Relaxed structures: P42/mnm TaO2(100) on Pnma SnS(100)

5 cells of TaO2(100) on 4 of SnS(100), with [01-1] along [011]; the film is strained by +4.0% and −4.5% in the plane and −0.2% along its normal. The learned potential PET-MAD placed the film on the substrate, for up to three pairs of terminations. DFT then relaxed up to 6 Å on each side of the interface, with the rest of the substrate held and the rest of the film rigid, and the same atoms of each slab alone.

The interface (50 O, 32 S, 32 Sn and 25 Ta atoms), relaxed in r2SCAN+rVV10:
139
Lattice="3.9622 4.4259 0 -7.9245 8.8518 0 0 0 48" pbc="T T F"
Sn -0.995 3.968 6.631
Sn 2.967 3.968 6.631
Sn -4.958 8.394 6.631
Sn -0.996 8.394 6.631
S 0.986 2.235 6.995
S -2.977 6.661 6.995
S 0.986 6.661 6.995
S -2.977 11.087 6.995
S -0.997 4.435 9.196
S 2.965 4.435 9.196
S -4.96 8.861 9.196
S -0.997 8.861 9.196
Sn 0.98 1.739 9.544
Sn -2.982 6.165 9.544
Sn 0.98 6.165 9.544
Sn -2.982 10.591 9.544
Sn -0.991 2.769 12.242
Sn -4.953 7.195 12.242
Sn -0.991 7.195 12.242
Sn -4.953 11.621 12.242
S -2.972 4.495 12.588
S 0.991 4.495 12.588
S -6.934 8.921 12.588
S -2.972 8.921 12.588
S -0.991 2.282 14.832
S -4.953 6.708 14.832
S -0.991 6.708 14.832
S -4.953 11.134 14.832
Sn -2.972 4.982 15.179
Sn 0.991 4.982 15.179
Sn -6.934 9.408 15.179
Sn -2.972 9.408 15.179
Sn -0.991 3.869 17.824
Sn 2.972 3.869 17.824
Sn -4.953 8.295 17.824
Sn -0.991 8.295 17.824
S 0.991 2.144 18.17
S -2.972 6.569 18.17
S 0.991 6.569 18.17
S -2.972 10.995 18.17
S -0.991 4.356 20.414
S 2.972 4.357 20.414
S -4.953 8.782 20.414
S -0.991 8.782 20.414
Sn 0.991 1.656 20.761
Sn -2.972 6.082 20.761
Sn 0.991 6.082 20.761
Sn -2.972 10.508 20.761
Sn -1 2.742 23.445
Sn -4.953 7.138 23.401
Sn -0.999 7.147 23.436
Sn -4.957 11.585 23.392
S -6.931 8.879 23.655
S -2.984 8.871 23.744
S -2.983 4.445 23.84
S 0.987 4.47 23.804
S -4.978 11.124 25.944
S -0.969 2.247 25.999
S -4.984 6.635 25.975
S -0.996 6.652 25.995
Sn -6.921 9.324 26.245
Sn 1.018 4.943 26.345
Sn -3.018 9.362 26.322
Sn -2.991 4.949 26.399
O 0.985 1.512 28.843
O -1.636 9.663 28.935
O -0.757 3.984 29.267
O -1.509 6.688 29.268
O -3.464 11.848 29.333
Ta 0.398 2.707 30.224
Ta -6.826 9.02 30.25
Ta -1.263 8.348 30.29
Ta -0.643 5.463 30.398
Ta -2.167 10.811 30.416
O 1.011 4.552 31.092
O 0.235 7.207 31.125
O -5.255 8.108 31.167
O -6.029 10.786 31.249
O -4.434 5.481 31.253
O -0.975 2.342 31.584
O -2.551 7.669 31.618
O -1.842 4.928 31.733
O -4.105 12.983 31.698
O -3.445 10.279 31.757
Ta -2.46 3.171 32.733
Ta 2.288 5.103 32.688
Ta -3.272 6.048 32.77
Ta -4.032 8.553 32.76
Ta -4.891 11.389 32.766
O 0.053 8.686 33.731
O -5.497 9.631 33.747
O 1.573 3.42 33.777
O 0.77 6.034 33.766
O -4.772 6.938 33.789
O -1.181 3.822 34.144
O -2.757 9.145 34.145
O -0.372 1.181 34.16
O -1.96 6.495 34.154
O -3.539 11.813 34.155
Ta 0.297 2.857 35.201
Ta -0.495 5.513 35.201
Ta -1.288 8.168 35.201
Ta -6.835 9.054 35.201
Ta -2.08 10.824 35.201
O 0.957 4.519 36.292
O -4.59 5.404 36.292
O 0.164 7.174 36.292
O -5.383 8.059 36.292
O -6.175 10.715 36.292
O -0.978 2.312 36.664
O -1.77 4.968 36.664
O -2.563 7.623 36.664
O -3.355 10.279 36.664
O -4.148 12.934 36.664
Ta -2.492 3.287 37.653
Ta 2.263 5.058 37.653
Ta -3.284 5.943 37.653
Ta -4.077 8.598 37.653
Ta -4.869 11.254 37.653
O 1.569 3.389 38.755
O 0.776 6.044 38.755
O -4.771 6.929 38.755
O -0.016 8.7 38.755
O -5.563 9.585 38.755
O -0.55 1.101 39.284
O -1.343 3.757 39.284
O -2.135 6.412 39.284
O -2.928 9.068 39.284
O -3.72 11.724 39.284
Ta 0.281 2.822 40.034
Ta -0.511 5.478 40.034
Ta -1.304 8.134 40.034
Ta -6.851 9.019 40.034
Ta -2.096 10.789 40.034
O 1.02 1.584 41.344
O 0.227 4.239 41.344
O -0.565 6.895 41.344
O -6.112 7.78 41.344
O -1.358 9.55 41.344

The strained slab of P42/mnm TaO2(100) alone (50 O and 25 Ta atoms), relaxed in r2SCAN+rVV10:
75
Lattice="3.9622 4.4259 0 -7.9245 8.8518 0 0 0 25.6" pbc="T T F"
O 0.148 4.119 6.508
O -6.397 7.869 6.584
O -1.506 6.62 6.895
O -2.291 9.308 6.9
O -0.448 1.161 7.058
Ta 0.246 2.765 7.883
Ta -0.436 5.307 7.892
Ta -2.116 10.963 7.936
Ta -6.989 8.996 8.039
Ta -1.465 8.082 8.058
O -4.582 5.396 8.798
O 0.171 7.161 8.775
O -6.129 10.702 8.849
O 1.037 4.533 8.931
O -5.317 8.077 8.939
O -1.832 4.953 9.226
O -3.415 10.266 9.249
O -0.981 2.316 9.38
O -2.701 7.535 9.353
O -4.288 12.887 9.421
Ta -2.507 3.289 10.355
Ta 2.203 5.141 10.425
Ta -3.301 5.793 10.395
Ta -4.114 8.655 10.422
Ta -4.875 11.162 10.412
O 1.593 3.386 11.41
O 0.745 6.038 11.441
O -4.743 6.871 11.4
O -0.059 8.654 11.43
O -5.604 9.544 11.453
O -0.423 1.143 11.827
O -1.209 3.8 11.813
O -2.008 6.442 11.784
O -2.79 9.105 11.797
O -3.594 11.752 11.803
Ta 0.251 2.815 12.859
Ta -0.541 5.47 12.859
Ta -1.333 8.126 12.859
Ta -6.88 9.011 12.859
Ta -2.126 10.781 12.859
O 0.911 4.476 13.951
O -4.636 5.361 13.951
O 0.119 7.131 13.951
O -5.428 8.017 13.951
O -6.221 10.672 13.951
O -1.023 2.269 14.322
O -1.816 4.925 14.322
O -2.608 7.58 14.322
O -3.401 10.236 14.322
O -4.193 12.891 14.322
Ta -2.537 3.245 15.311
Ta 2.217 5.015 15.311
Ta -3.33 5.9 15.311
Ta -4.122 8.556 15.311
Ta -4.914 11.211 15.311
O 1.523 3.346 16.414
O 0.731 6.001 16.414
O -4.816 6.886 16.414
O -0.062 8.657 16.414
O -5.609 9.542 16.414
O -0.596 1.059 16.943
O -1.388 3.714 16.943
O -2.181 6.37 16.943
O -2.973 9.025 16.943
O -3.765 11.681 16.943
Ta 0.236 2.78 17.692
Ta -0.556 5.435 17.692
Ta -1.349 8.091 17.692
Ta -6.896 8.976 17.692
Ta -2.141 10.746 17.692
O 0.974 1.541 19.003
O 0.182 4.196 19.003
O -0.611 6.852 19.003
O -6.158 7.737 19.003
O -1.403 9.508 19.003
